Relaxed structures from a DFT study of the N vacancy at the threading screw (c-type) dislocation in AlN (P63mc)

They can include metastable forms and reference structures, such as a clean host or a free molecule. Learned potentials proposed many of the starting structures, and made any amorphous part.

The defect in the dipole's cell (Al336N335, charge -3), relaxed in r2SCAN:
671
Lattice="17.0646 -18.8737 2.4891 20.2065 18.8737 -2.4891 0 0 9.9566" pbc="T T T"
N 26.63 11.669 -1.408
N 17.367 11.687 -1.299
N 20.457 11.689 -1.18
N 23.549 11.686 -1.216
N 15.805 14.372 -1.245
Al 14.231 9.895 -1.019
N 18.901 14.404 -1.045
N 22.002 14.398 -1.005
Al 26.665 9.873 -0.874
Al 15.8 7.22 -0.838
Al 25.113 7.18 -0.769
Al 17.348 9.887 -0.755
Al 15.781 12.564 -0.786
Al 18.897 7.184 -0.661
Al 23.561 9.88 -0.686
Al 25.119 12.573 -0.652
N 20.437 17.101 -0.733
Al 23.568 4.479 -0.565
Al 22.008 7.179 -0.638
Al 20.454 9.88 -0.644
Al 18.898 12.581 -0.586
Al 20.449 4.487 -0.502
Al 22.009 12.578 -0.544
Al 17.326 15.265 -0.434
Al 20.449 15.27 -0.334
N 34.353 1.796 -0.199
N 4.912 4.506 -0.071
Al 1.803 0.877 0.144
N 7.986 4.619 0.145
Al 26.543 -0.918 0.172
Al 4.912 0.877 0.153
Al 35.948 0.875 0.192
N 9.354 2.096 0.181
N 32.839 4.52 0.231
Al 7.978 0.945 0.32
N 31.181 1.849 0.287
Al 32.793 0.874 0.372
N 9.596 7.227 0.405
Al 29.538 -1.241 0.539
Al 11.02 1.203 0.543
Al 6.465 3.596 0.527
N 11.161 9.913 0.541
N 11.159 4.533 0.579
N 29.699 4.534 0.649
N 29.772 -4.524 0.671
N 12.715 7.22 0.747
Al 12.652 -3.539 0.759
Al 7.987 6.354 0.824
Al 26.603 -6.342 0.87
Al 28.084 -3.761 0.87
N 12.81 1.891 0.938
Al 31.309 3.615 0.946
Al 9.49 3.745 0.921
N 28.177 7.2 0.861
N 14.262 9.918 0.883
N 26.624 9.87 1.026
N 7.947 -4.51 1.077
N 28.083 1.88 1.12
N 14.266 4.532 1.052
N 26.591 4.526 1.073
N 15.815 7.211 1.062
N 25.071 7.193 1.13
N 17.361 9.905 1.143
N 15.807 12.626 1.106
Al 11.123 -6.275 1.16
N 31.255 -1.837 1.217
Al 11.124 6.313 1.159
N 18.899 7.181 1.239
N 23.537 9.893 1.215
Al 9.57 -8.99 1.315
Al 29.737 -6.285 1.279
N 17.341 4.47 1.305
N 23.533 4.474 1.337
Al 29.772 6.302 1.268
N 21.991 7.18 1.264
Al 12.678 9.007 1.314
N 20.45 9.891 1.256
N 18.909 12.605 1.311
N 25.087 12.591 1.251
N 4.891 -4.482 1.386
N 20.439 4.468 1.4
N 21.998 12.597 1.356
N 15.755 1.736 1.5
N 25.063 1.775 1.494
Al 12.665 3.618 1.491
Al 28.185 3.674 1.511
Al 14.229 6.323 1.546
Al 28.219 8.985 1.461
Al 14.223 11.708 1.492
N 17.361 15.316 1.455
Al 8.006 -6.31 1.559
Al 9.513 -3.638 1.567
N 6.377 -1.77 1.594
N 9.35 -1.795 1.563
Al 29.609 0.971 1.552
N 18.874 1.762 1.618
N 21.985 1.764 1.628
Al 26.651 6.31 1.615
Al 15.783 9.005 1.62
N 20.453 15.298 1.564
Al 31.265 -3.598 1.684
N 3.335 -1.772 1.724
N 34.358 -1.761 1.726
Al 25.102 8.979 1.715
Al 26.652 11.644 1.679
Al 17.328 6.287 1.79
Al 23.551 6.285 1.834
Al 18.891 8.983 1.8
Al 22.001 8.981 1.834
Al 17.336 11.694 1.772
Al 15.751 14.423 1.797
N 17.304 -0.938 1.931
N 20.425 -0.928 1.931
Al 15.756 3.585 1.858
Al 25.106 3.605 1.9
Al 20.442 6.283 1.89
Al 20.448 11.68 1.896
Al 23.557 11.679 1.863
Al 6.465 -3.607 1.955
N 14.095 -1.015 2.02
N 23.526 -0.929 1.954
N 26.572 -0.916 2.049
N 1.795 0.919 2.046
Al 18.876 3.591 2.032
Al 21.994 3.592 2.046
Al 18.887 14.379 2.033
Al 3.358 -3.604 2.121
N 4.912 0.927 2.063
Al 14.118 0.902 2.091
Al 26.604 0.936 2.121
N 35.945 0.922 2.09
Al 22.008 14.373 2.071
N 18.873 -3.617 2.218
N 21.988 -3.613 2.237
Al 10.589 -0.521 2.207
N 8.007 0.955 2.197
N 15.756 -3.637 2.333
Al 7.834 -0.887 2.314
Al 17.298 0.903 2.276
Al 20.427 0.907 2.318
Al 23.544 0.914 2.298
N 32.799 0.918 2.267
Al 20.445 17.066 2.336
N 18.863 -14.386 2.369
N 20.429 -6.298 2.417
N 25.105 -3.609 2.378
Al 32.71 -0.976 2.391
Al 1.792 -0.916 2.433
Al 4.883 -0.919 2.406
Al 35.932 -0.918 2.442
N 6.473 3.625 2.432
N 15.738 -14.391 2.464
N 17.312 -11.7 2.531
N 20.422 -11.684 2.502
N 18.872 -8.997 2.517
N 17.321 -6.309 2.468
N 23.546 -6.297 2.513
N 23.517 -11.64 2.622
N 15.769 -9.012 2.628
N 21.977 -8.976 2.551
Al 18.864 -1.783 2.615
Al 21.978 -1.779 2.632
N 14.203 -11.685 2.705
N 25.098 -8.982 2.731
N 14.213 -6.354 2.664
N 12.637 -3.713 2.662
N 28.204 -3.656 2.719
Al 15.733 -1.78 2.659
Al 25.062 -1.764 2.736
N 11.125 1.15 2.722
Al 3.36 1.776 2.727
N 8.022 6.349 2.723
N 26.655 -6.306 2.769
Al 6.471 1.785 2.833
N 9.558 3.728 2.8
N 31.296 3.695 2.824
Al 17.313 -15.306 2.919
Al 20.424 -15.302 2.896
N 12.648 -9.005 2.881
Al 17.323 -4.482 2.928
Al 20.428 -4.475 2.879
Al 28.051 -1.815 2.931
Al 34.392 1.746 2.865
N 11.083 -11.676 3.001
Al 23.538 -4.473 2.96
Al 4.908 4.481 3.005
Al 14.197 -15.309 3.087
Al 18.874 -12.606 3.056
Al 21.972 -12.589 3.103
Al 17.331 -9.906 3.148
Al 20.426 -9.889 3.111
Al 18.88 -7.186 3.055
Al 21.977 -7.171 3.082
N 11.089 -6.331 3.059
Al 14.235 -4.541 3.133
N 11.161 6.314 3.061
Al 15.77 -12.608 3.156
Al 23.516 -9.863 3.226
N 9.532 -8.996 3.215
Al 15.789 -7.209 3.177
N 29.789 -6.233 3.186
Al 26.625 -4.489 3.234
Al 12.692 -1.967 3.205
Al 9.575 1.904 3.206
N 29.74 6.308 3.167
N 12.715 8.992 3.214
Al 14.231 -9.897 3.328
Al 25.077 -7.181 3.262
Al 31.383 1.91 3.292
Al 7.975 4.543 3.253
Al 32.887 4.519 3.307
Al 12.673 -12.583 3.398
N 9.432 -3.804 3.432
N 29.677 1.134 3.392
N 12.7 3.576 3.389
N 28.13 3.706 3.394
N 14.259 6.292 3.44
N 28.191 8.984 3.361
N 14.272 11.686 3.387
Al 26.638 -9.862 3.473
Al 12.682 -7.209 3.461
N 7.945 -6.353 3.46
N 26.62 6.31 3.517
Al 9.568 7.208 3.476
N 15.813 8.985 3.518
Al 11.123 -9.893 3.622
Al 28.198 -7.16 3.579
N 31.322 -3.411 3.607
N 25.083 8.981 3.616
Al 11.129 9.905 3.618
N 26.634 11.661 3.578
Al 11.113 -4.542 3.652
N 10.983 -1.367 3.719
Al 11.108 4.523 3.67
Al 29.775 4.517 3.741
N 17.352 6.268 3.69
N 23.539 6.269 3.736
N 18.912 8.97 3.7
N 22.001 8.976 3.735
N 17.382 11.671 3.667
N 15.87 14.356 3.68
Al 9.569 -7.208 3.836
Al 29.741 -4.425 3.784
N 15.797 3.557 3.751
N 25.084 3.573 3.806
N 20.449 6.267 3.79
Al 12.672 7.203 3.834
N 20.463 11.684 3.797
N 23.553 11.691 3.763
N 6.429 -3.581 3.863
N 18.893 3.568 3.931
N 21.991 3.568 3.946
Al 28.219 7.195 3.938
N 18.926 14.39 3.934
N 3.34 -3.577 4.021
N 14.166 0.836 3.999
N 26.59 0.884 3.985
Al 14.23 9.893 3.962
N 22.02 14.399 3.973
Al 9.319 -2.064 4.142
Al 12.469 1.757 4.086
Al 28.084 1.963 4.052
Al 14.211 4.494 4.097
Al 15.78 7.192 4.137
Al 26.664 9.87 4.111
Al 7.968 -4.614 4.202
N 7.892 -0.858 4.153
N 17.322 0.871 4.171
N 20.438 0.878 4.218
N 23.542 0.879 4.2
Al 26.646 4.544 4.188
Al 25.102 7.195 4.216
Al 17.348 9.874 4.218
Al 15.809 12.556 4.168
N 20.489 17.101 4.239
N 1.794 -0.885 4.332
N 4.884 -0.888 4.309
N 35.956 -0.876 4.334
N 32.806 -0.847 4.309
Al 18.889 7.177 4.315
Al 22.001 7.181 4.342
Al 20.452 9.877 4.333
Al 23.559 9.885 4.294
Al 25.126 12.579 4.326
Al 17.314 4.482 4.38
Al 23.557 4.486 4.417
Al 18.906 12.57 4.391
Al 22.015 12.578 4.435
Al 4.912 -4.503 4.462
N 15.837 -1.844 4.548
N 18.909 -1.816 4.513
N 22.017 -1.809 4.533
Al 15.7 1.785 4.54
Al 20.44 4.485 4.476
Al 17.363 15.257 4.532
N 25.146 -1.801 4.635
N 3.369 1.803 4.627
Al 25.124 1.798 4.609
Al 20.471 15.269 4.638
N 28.299 -1.863 4.748
Al 6.456 -1.814 4.747
N 6.508 1.811 4.732
Al 18.865 1.798 4.691
Al 21.996 1.8 4.708
N 17.308 -15.274 4.82
N 20.424 -15.268 4.798
N 17.341 -4.517 4.828
N 20.45 -4.5 4.78
Al 3.352 -1.814 4.812
Al 34.375 -1.799 4.76
Al 31.191 -1.624 4.81
N 34.417 1.809 4.769
N 23.574 -4.496 4.863
N 4.926 4.496 4.908
N 14.187 -15.278 4.985
N 18.875 -12.588 4.957
N 21.984 -12.572 5.005
N 17.33 -9.909 5.048
N 20.436 -9.887 5.013
N 18.888 -7.201 4.955
N 21.999 -7.184 4.983
N 14.284 -4.644 5.027
N 12.962 -2.134 5.021
Al 17.354 -0.889 5.005
Al 20.452 -0.886 5.009
Al 23.57 -0.877 5.04
N 15.759 -12.591 5.057
N 23.542 -9.865 5.125
N 15.794 -7.244 5.076
N 26.704 -4.505 5.125
Al 14.316 -0.954 5.13
Al 26.768 -0.913 5.1
Al 1.814 0.878 5.123
Al 4.935 0.876 5.134
N 9.661 1.866 5.097
N 31.451 2.003 5.136
N 8.029 4.542 5.14
Al 17.306 -17.104 5.234
N 14.213 -9.894 5.228
N 25.115 -7.19 5.159
Al 35.974 0.875 5.179
N 32.87 4.559 5.206
N 12.655 -12.555 5.294
Al 18.891 -3.579 5.298
Al 22 -3.576 5.313
Al 8.096 0.881 5.276
Al 29.894 0.95 5.344
Al 18.871 -14.405 5.446
N 26.67 -9.868 5.372
N 12.655 -7.225 5.364
Al 15.789 -3.599 5.405
Al 32.883 0.911 5.359
N 9.601 7.208 5.376
Al 15.763 -14.41 5.539
N 11.094 -9.893 5.522
N 28.246 -7.184 5.474
Al 17.339 -6.289 5.542
Al 20.435 -6.274 5.496
N 11.114 -4.544 5.536
Al 25.114 -3.571 5.462
Al 11.253 -1.475 5.534
Al 6.477 3.575 5.519
N 11.156 9.886 5.517
Al 17.329 -11.707 5.609
Al 20.424 -11.692 5.58
Al 18.881 -8.989 5.594
Al 21.975 -8.971 5.63
Al 23.541 -6.271 5.594
N 11.176 4.533 5.561
N 29.744 4.515 5.637
Al 23.511 -11.661 5.705
Al 15.795 -9.011 5.71
N 9.539 -7.209 5.738
N 29.844 -4.471 5.676
N 12.712 7.206 5.733
Al 14.234 -11.686 5.784
Al 25.082 -8.975 5.808
Al 14.268 -6.356 5.762
Al 26.648 -6.278 5.838
Al 12.805 -3.783 5.799
Al 28.211 -3.499 5.809
Al 9.565 3.59 5.839
Al 8.009 6.308 5.797
N 28.187 7.199 5.836
N 28.22 1.803 5.888
N 14.267 9.888 5.861
Al 12.68 -9 5.962
N 9.448 -1.963 5.981
N 12.736 1.821 6.04
Al 31.369 3.647 5.959
N 14.293 4.518 5.982
N 15.822 7.198 6.034
N 26.64 9.889 6.008
Al 11.125 -11.681 6.083
Al 11.136 -6.304 6.144
N 7.96 -4.562 6.088
N 26.657 4.482 6.082
N 25.093 7.181 6.114
N 17.38 9.869 6.118
N 15.863 12.522 6.069
Al 11.118 6.3 6.154
Al 29.776 6.291 6.241
N 18.912 7.171 6.216
N 22.005 7.171 6.244
N 20.462 9.883 6.235
N 23.549 9.891 6.194
N 25.101 12.602 6.225
Al 9.574 -8.994 6.294
Al 29.744 -6.26 6.261
N 17.353 4.473 6.283
N 23.565 4.452 6.318
Al 12.677 8.993 6.293
N 18.925 12.586 6.293
N 22.011 12.596 6.334
N 4.91 -4.472 6.363
N 15.804 1.77 6.444
Al 12.7 3.643 6.42
N 20.456 4.462 6.378
Al 28.227 8.988 6.439
N 17.386 15.279 6.441
Al 9.56 -3.669 6.529
N 25.179 1.715 6.514
Al 28.264 3.542 6.492
Al 14.238 6.307 6.509
Al 14.238 11.674 6.457
N 20.474 15.295 6.539
Al 8.015 -6.339 6.569
N 6.531 -1.753 6.644
N 31.566 -1.842 6.608
N 18.899 1.763 6.593
N 22.022 1.756 6.61
Al 26.678 6.284 6.598
Al 15.791 8.989 6.594
Al 31.38 -3.665 6.705
N 3.384 -1.771 6.712
N 34.511 -1.778 6.659
Al 25.118 8.979 6.693
Al 26.679 11.68 6.654
Al 15.772 3.599 6.839
Al 17.337 6.286 6.767
Al 23.569 6.271 6.812
Al 18.906 8.968 6.78
Al 22.013 8.975 6.812
Al 17.369 11.642 6.755
Al 23.574 11.681 6.839
Al 15.857 14.254 6.812
Al 6.501 -3.61 6.947
N 17.367 -0.938 6.909
N 20.463 -0.93 6.91
N 23.586 -0.943 6.935
Al 11.389 0.937 6.855
Al 25.15 3.568 6.88
Al 20.454 6.277 6.869
Al 20.466 11.672 6.875
N 14.349 -0.953 6.985
N 26.81 -1.049 7.028
N 1.811 0.92 7.025
N 4.937 0.926 7.029
Al 18.889 3.591 7.008
Al 22.014 3.585 7.026
Al 18.92 14.363 7.009
Al 22.027 14.373 7.049
N 17.313 -17.073 7.137
Al 3.379 -3.603 7.106
Al 14.279 0.879 7.081
Al 26.826 0.87 7.109
N 35.957 0.921 7.085
N 18.891 -3.618 7.199
N 22.002 -3.618 7.214
N 11.456 -0.781 7.15
Al 30.287 -0.543 7.24
N 8.121 0.935 7.186
Al 17.329 0.904 7.247
N 18.871 -14.386 7.347
N 15.78 -3.633 7.311
Al 8.249 -1.006 7.288
Al 20.453 0.905 7.295
Al 23.596 0.899 7.275
N 32.822 0.919 7.25
Al 20.48 17.059 7.324
N 15.754 -14.38 7.441
N 17.328 -6.312 7.444
N 20.435 -6.302 7.396
N 25.118 -3.636 7.357
Al 1.836 -0.916 7.413
Al 4.972 -0.918 7.376
Al 33.034 -0.926 7.393
Al 36.015 -0.92 7.429
N 6.485 3.611 7.416
N 17.317 -11.695 7.51
N 20.428 -11.688 7.481
N 18.876 -8.998 7.496
N 21.982 -8.986 7.53
N 23.547 -6.304 7.493
N 23.532 -11.668 7.602
N 15.771 -9.003 7.61
N 12.681 -3.679 7.647
Al 18.9 -1.783 7.597
Al 22.011 -1.783 7.608
N 14.212 -11.667 7.684
N 25.097 -9 7.705
N 14.222 -6.329 7.661
N 26.655 -6.348 7.728
N 28.222 -3.725 7.711
Al 15.815 -1.787 7.679
Al 25.147 -1.782 7.676
Al 3.378 1.771 7.702
N 9.566 3.749 7.72
N 8.02 6.359 7.69
Al 6.51 1.748 7.776
Al 17.321 -15.304 7.897
Al 20.432 -15.304 7.876
N 12.648 -8.988 7.862
Al 17.334 -4.487 7.903
Al 20.438 -4.479 7.857
Al 23.542 -4.479 7.944
Al 12.721 -1.796 7.901
Al 34.385 1.768 7.858
N 31.302 3.655 7.855
Al 18.877 -12.605 8.035
N 11.088 -11.667 7.984
Al 18.883 -7.188 8.033
N 11.091 -6.279 8.044
N 29.653 1.034 7.993
Al 4.915 4.471 7.985
Al 14.216 -15.295 8.056
Al 15.774 -12.6 8.135
Al 21.977 -12.599 8.083
Al 17.332 -9.902 8.128
Al 20.428 -9.893 8.09
Al 21.979 -7.179 8.061
N 11.16 6.315 8.053
N 29.733 6.29 8.14
Al 23.52 -9.883 8.202
N 9.537 -8.976 8.195
Al 15.792 -7.199 8.163
Al 25.075 -7.201 8.233
N 29.783 -6.312 8.158
Al 14.243 -4.504 8.153
Al 26.625 -4.543 8.18
Al 28.182 -1.989 8.243
Al 7.984 4.561 8.202
N 12.714 8.994 8.193
Al 14.231 -9.883 8.309
Al 31.2 1.86 8.316
Al 9.484 2.007 8.3
N 12.828 3.758 8.3
Al 32.888 4.504 8.295
N 28.191 8.978 8.339
Al 12.685 -12.563 8.38
Al 26.633 -9.882 8.449
Al 12.676 -7.183 8.44
N 9.535 -3.55 8.396
N 28.166 3.542 8.405
N 14.295 6.34 8.41
N 14.267 11.683 8.36
N 7.984 -6.285 8.46
N 26.638 6.274 8.495
Al 9.567 7.203 8.459
N 15.822 9.002 8.496
Al 11.123 -9.882 8.603
Al 28.187 -7.196 8.558
Al 11.125 -4.446 8.636
N 31.462 -3.814 8.556
N 11.226 1.504 8.551
Al 11.138 4.498 8.632
N 25.09 8.972 8.591
Al 11.124 9.891 8.598
Al 29.763 -4.526 8.743
N 29.903 -1.505 8.702
N 15.821 3.578 8.748
Al 29.753 4.498 8.712
N 17.363 6.279 8.67
N 23.546 6.261 8.711
N 18.912 8.977 8.682
N 22.002 8.975 8.713
Al 9.584 -7.18 8.825
N 6.456 -3.559 8.838
N 25.09 3.549 8.775
N 20.455 6.268 8.769
Al 12.68 7.206 8.803
N 14.303 0.87 8.94
N 18.906 3.569 8.908
N 21.998 3.565 8.924
Al 28.219 7.188 8.918
N 3.362 -3.576 9.003
N 26.669 0.803 9.025
Al 8.078 -4.468 9.141
N 17.352 0.872 9.149
Al 12.883 2.043 9.073
Al 26.672 4.484 9.137
Al 14.276 4.585 9.108
N 8.145 -0.827 9.227
N 20.447 0.876 9.195
N 23.551 0.868 9.168
Al 28.324 1.751 9.151
Al 31.52 -2.087 9.293
N 1.821 -0.886 9.312
N 4.945 -0.874 9.266
N 32.949 -0.904 9.254
N 35.993 -0.891 9.331
Al 4.944 -4.492 9.44
Al 17.339 4.493 9.361
N 18.868 -1.814 9.498
N 21.973 -1.817 9.506
N 15.737 -1.819 9.583
N 25.044 -1.839 9.57
N 3.353 1.803 9.604
Al 15.772 1.792 9.554
Al 25.151 1.785 9.55
Al 6.565 -1.792 9.653
N 6.444 1.83 9.678
Al 18.884 1.799 9.671
Al 22.007 1.798 9.681
N 17.313 -15.271 9.798
N 20.429 -15.271 9.776
N 17.31 -4.508 9.806
N 20.429 -4.501 9.758
N 23.541 -4.511 9.844
N 12.564 -1.913 9.757
Al 3.398 -1.807 9.777
Al 34.443 -1.83 9.787
Al 9.908 -1.305 9.776
N 18.872 -12.586 9.936
N 18.873 -7.198 9.935
N 14.194 -15.271 9.958
N 15.758 -12.587 10.036
N 21.983 -12.58 9.984
N 17.32 -9.899 10.028
N 20.428 -9.889 9.992
N 21.983 -7.19 9.961
N 14.186 -4.535 10.044
Al 17.301 -0.884 9.992
Al 20.42 -0.887 9.987
Al 23.515 -0.885 10.004
N 23.529 -9.874 10.1
N 15.765 -7.211 10.06
N 25.084 -7.229 10.133
N 26.603 -4.628 10.075
N 27.904 -2.103 10.075
Al 14.094 -0.949 10.057
Al 17.317 -17.1 10.215
N 14.204 -9.888 10.208
N 12.651 -12.565 10.279
N 12.633 -7.205 10.338
Al 18.869 -3.579 10.275
Al 21.978 -3.579 10.293
Al 18.875 -14.405 10.424
N 26.663 -9.878 10.351
Al 15.757 -3.585 10.394
Al 25.082 -3.593 10.429
Al 15.765 -14.406 10.517
N 11.089 -9.893 10.502
N 28.224 -7.207 10.462
Al 17.324 -6.281 10.525
Al 20.423 -6.275 10.474
N 11.032 -4.497 10.543
Al 17.325 -11.701 10.587
Al 20.423 -11.694 10.558
Al 18.875 -8.987 10.573
Al 21.968 -8.974 10.607
Al 23.526 -6.283 10.568
Al 23.507 -11.664 10.679
Al 15.781 -8.993 10.688
N 9.533 -7.201 10.722
Al 14.224 -6.297 10.73
Al 14.229 -11.685 10.763
Al 25.069 -8.996 10.787
Al 12.672 -8.987 10.938
Al 11.118 -11.687 11.058
N 17.296 -17.074 12.115
